Relaxed crystal structures

PrNi2Bi2 (P4/nmm), relaxed in r2SCAN:
{"group": "P4/nmm", "origin": 2, "cell": {"a": 4.635, "c": 10.126}, "sites": [["Pr", "2c", 0.25, 0.25, 0.2316], ["Ni", "2a", 0.75, 0.25, 0], ["Ni", "2c", 0.25, 0.25, 0.6235], ["Bi", "2b", 0.75, 0.25, 0.5], ["Bi", "2c", 0.25, 0.25, 0.8755]]}

Pr2Ni2I (P63/mmc), relaxed in r2SCAN:
{"group": "P6_3/mmc", "cell": {"a": 4.08, "c": 17.641}, "sites": [["Pr", "4f", "1/3", "2/3", 0.1461], ["Ni", "2b", 0, 0, 0.25], ["Ni", "2d", "1/3", "2/3", 0.75], ["I", "2a", 0, 0, 0]]}

PrNi2P2 (I4/mmm), relaxed in r2SCAN:
{"group": "I4/mmm", "cell": {"a": 3.961, "c": 9.575}, "sites": [["Pr", "2a", 0, 0, 0], ["Ni", "4d", 0, 0.5, 0.25], ["P", "4e", 0, 0, 0.3682]]}

Y2Ni2I (P63/mmc), relaxed in r2SCAN:
{"group": "P6_3/mmc", "cell": {"a": 3.993, "c": 16.774}, "sites": [["Y", "4e", 0, 0, 0.1034], ["Ni", "4f", "1/3", "2/3", -0.0024], ["I", "2c", "1/3", "2/3", 0.25]]}

Sc2Ni2Cl (P63/mmc), relaxed in r2SCAN:
{"group": "P6_3/mmc", "cell": {"a": 3.812, "c": 14.557}, "sites": [["Sc", "4e", 0, 0, 0.1097], ["Ni", "4f", "1/3", "2/3", -0.0098], ["Cl", "2c", "1/3", "2/3", 0.25]]}

Sc2Ni2Cl (R-3m), relaxed in r2SCAN:
{"group": "R-3m", "cell": {"a": 3.822, "c": 21.619}, "sites": [["Sc", "6c", 0, 0, 0.0736], ["Ni", "6c", 0, 0, 0.3264], ["Cl", "3b", 0, 0, 0.5]]}

Th2FeNiI (P-6m2), relaxed in r2SCAN:
{"group": "P-6m2", "cell": {"a": 4.067, "c": 8.937}, "sites": [["Th", "2g", 0, 0, 0.2042], ["Fe", "1c", "1/3", "2/3", 0], ["Ni", "1e", "2/3", "1/3", 0], ["I", "1d", "1/3", "2/3", 0.5]]}

Lu2Ni2I (P63/mmc), relaxed in r2SCAN:
{"group": "P6_3/mmc", "cell": {"a": 3.955, "c": 16.364}, "sites": [["Lu", "4e", 0, 0, 0.101], ["Ni", "4f", "1/3", "2/3", -0.0033], ["I", "2c", "1/3", "2/3", 0.25]]}

Er2Ni2I (P63/mmc), relaxed in r2SCAN:
{"group": "P6_3/mmc", "cell": {"a": 3.962, "c": 16.519}, "sites": [["Er", "4e", 0, 0, 0.1022], ["Ni", "4f", "1/3", "2/3", -0.0027], ["I", "2c", "1/3", "2/3", 0.25]]}

Y2Ni2Br (P63/mmc), relaxed in PBEsol:
{"group": "P6_3/mmc", "cell": {"a": 3.909, "c": 15.892}, "sites": [["Y", "4e", 0, 0, 0.1094], ["Ni", "4f", "1/3", "2/3", -0.0024], ["Br", "2c", "1/3", "2/3", 0.25]]}

ErLuNi2I (P63mc), relaxed in r2SCAN:
{"group": "P6_3mc", "cell": {"a": 3.96, "c": 16.445}, "sites": [["Er", "2a", 0, 0, 0.1027], ["Lu", "2a", 0, 0, 0.3997], ["Ni", "2b", "1/3", "2/3", -0.0035], ["Ni", "2b", "1/3", "2/3", 0.5026], ["I", "2b", "1/3", "2/3", 0.2503]]}

Er2Ni2I (Cmmm), relaxed in r2SCAN:
{"group": "Cmmm", "cell": {"a": 4.061, "b": 14.064, "c": 3.7}, "sites": [["Er", "4j", 0, 0.3466, 0.5], ["Ni", "4i", 0, 0.2039, 0], ["I", "2a", 0, 0, 0]]}

Er2Ni2I (R-3m), relaxed in r2SCAN:
{"group": "R-3m", "cell": {"a": 3.989, "c": 24.749}, "sites": [["Er", "6c", 0, 0, 0.0669], ["Ni", "6c", 0, 0, 0.3311], ["I", "3b", 0, 0, 0.5]]}
